Computed properties of CsAlC2S2O4 (P-1)

CsAlC2S2O4 was derived from CsAlC2O6 (R-3; itself a constructed crystal) by replacing 33.3% of the O by S in an ordered pattern.

How was it computed?
The geometry is from HSE06 (our DFT code, 420 eV cutoff) under symmetry constraints. Values from r2SCAN (our DFT code) and PBEsol (our DFT code) follow a separate relaxation.

Computing times, on virtual CPUs of a shared AMD EPYC server
Method | k-points | One run
HSE06 (our DFT code) | 3×3×3 | 50 s on 1 CPU
PBEsol (our DFT code) | 6×6×6 | 74 s on 1 CPU
r2SCAN (our DFT code) | 6×6×6 | 1.8 min on 1 CPU
mBJ (VASP) | 6×6×6 | not given
One run is the wall time to compute the 10-atom cell from scratch, at fixed geometry with those k-points, plus any analysis of its bands, orbitals and charges, which differs between methods. Semilocal runs correct the energies, forces and stresses of HSE06 (our DFT code) for a coarse k-mesh, and a single run's time leaves them out.

The cell's proportions changed by 28% as it relaxed. The formation energy's elemental references include diamond-cubic C and the S8 molecule. The HSE06 k-mesh is coarse, which can put its gap about 0.05 eV off.

Where are the atoms?
data_CsAlC2S2O4
_symmetry_space_group_name_H-M 'P-1'
_symmetry_Int_Tables_number 2
_cell_length_a 4.716
_cell_length_b 5.215
_cell_length_c 8.218
_cell_angle_alpha 94.18
_cell_angle_beta 98.45
_cell_angle_gamma 115.19
loop_
_atom_site_label
_atom_site_fract_x
_atom_site_fract_y
_atom_site_fract_z
C1 0.4141 0.2481 0.6408
O1 0.3151 0.5565 0.3663
O2 0.1645 0.2859 0.6247
S1 0.6088 0.0791 0.3049
Al1 0 0.5 0.5
Cs1 0 0 0

What is known of its stability?
At 0 K, HSE06 finds it unstable, with imaginary vibration at the zone centre (down to 30i cm⁻¹).

What does the calculation predict?
Property | Method and value
Band gap (eV) | HSE06 gives 4.16, r2SCAN gives 3.29, PBEsol gives 2.74
Formation energy (eV/atom) | HSE06 gives −1.374, r2SCAN gives −1.462, PBEsol gives −1.377
Volume per atom (Å³) | HSE06 gives 17.88, r2SCAN gives 17.69, PBEsol gives 17.24
Harmonic-mean hole mass (m_e) | r2SCAN gives 1.81, PBEsol gives 1.62

In HSE06 the gap is indirect. PBEsol in the program Quantum ESPRESSO has no result, as it relaxes the crystal to another structure. Local-orbital PBEsol+D3(BJ) in the program SIESTA has no result, as its relaxation didn't settle in 14 steps.